Relaxed point defects in ZrHf3N4 (Pm-3m)

Each is one defect in a periodic cell, named by the atoms that it adds and removes. Nearby atoms may have rearranged, and its site needn't be the most stable one. Unless it was free, the lattice is the bulk crystal's, which may come from another functional.

One N vacancy (Hf27N35Zr9), relaxed in r2SCAN:
71
Lattice="0 9.0816 4.5408 9.0816 -4.5408 0 4.5408 0 -9.0816" pbc="T T T"
Hf 9.057 -2.259 -6.834
N 11.356 -2.266 -6.808
N 4.526 0.001 -6.793
Hf 6.815 -0.001 -6.79
N 9.095 -0.006 -6.793
Hf 11.34 0.006 -6.825
N 13.612 -0.004 -6.811
Hf 4.566 2.249 -6.835
N 6.811 2.297 -6.784
Hf 9.06 2.25 -6.823
Hf 6.817 -2.262 -4.542
N 9.082 -2.27 -4.541
Hf 11.346 -2.278 -4.539
Zr 4.541 0 -4.541
N 6.812 -0.004 -4.524
Zr 9.082 0.005 -4.542
N 11.359 -0.004 -4.548
Hf 6.811 2.248 -4.54
N 4.538 2.276 -4.546
N 9.09 2.275 -4.549
Hf 11.362 2.274 -4.538
Zr 4.552 4.548 -4.537
N 6.807 4.522 -4.538
Zr 9.055 4.544 -4.542
N 11.358 4.539 -4.544
N 4.529 6.797 -4.547
Hf 6.813 6.787 -4.537
N 9.103 6.793 -4.543
N 6.807 -2.274 -2.274
Hf 2.267 0.001 -2.291
N 4.556 -0.001 -2.289
N 9.07 -0.008 -2.271
Hf 11.345 -0.002 -2.273
N 2.275 2.296 -2.297
N 6.8 2.273 -2.272
Hf 9.082 2.27 -2.27
N 11.364 2.268 -2.269
N 4.541 4.541 -2.27
Hf 6.819 4.542 -2.268
N 9.093 4.548 -2.27
Hf 11.362 4.542 -2.297
Hf 4.559 6.831 -2.292
Hf 9.106 -2.281 -2.248
Hf 6.801 -0.001 -2.244
Hf 4.522 2.251 -2.249
N 6.807 6.786 -2.244
Hf 6.811 -2.27 0
N 9.06 -2.252 0.002
Zr 0.043 -0.002 0.001
Zr 4.497 0.002 -0.001
N 6.806 0.002 0.003
Zr 9.108 -0.003 0.001
Hf 2.269 2.294 -0.003
N 4.553 2.285 0.006
Hf 6.801 2.267 -0.003
N 9.073 2.265 0.008
Zr 4.53 4.533 -0.004
N 6.804 4.545 0.007
Zr 9.081 4.536 0.001
N 11.351 4.544 -0.017
N 2.275 4.56 -0.003
Hf 2.27 6.834 -0.001
N 4.543 6.805 0.005
N 2.271 6.785 2.243
N 6.811 2.27 2.27
Hf 9.103 2.291 2.283
Hf 2.27 4.541 2.27
N 4.552 4.545 2.27
Hf 6.824 4.535 2.284
N 9.068 4.547 2.253
Hf 4.515 6.832 2.294
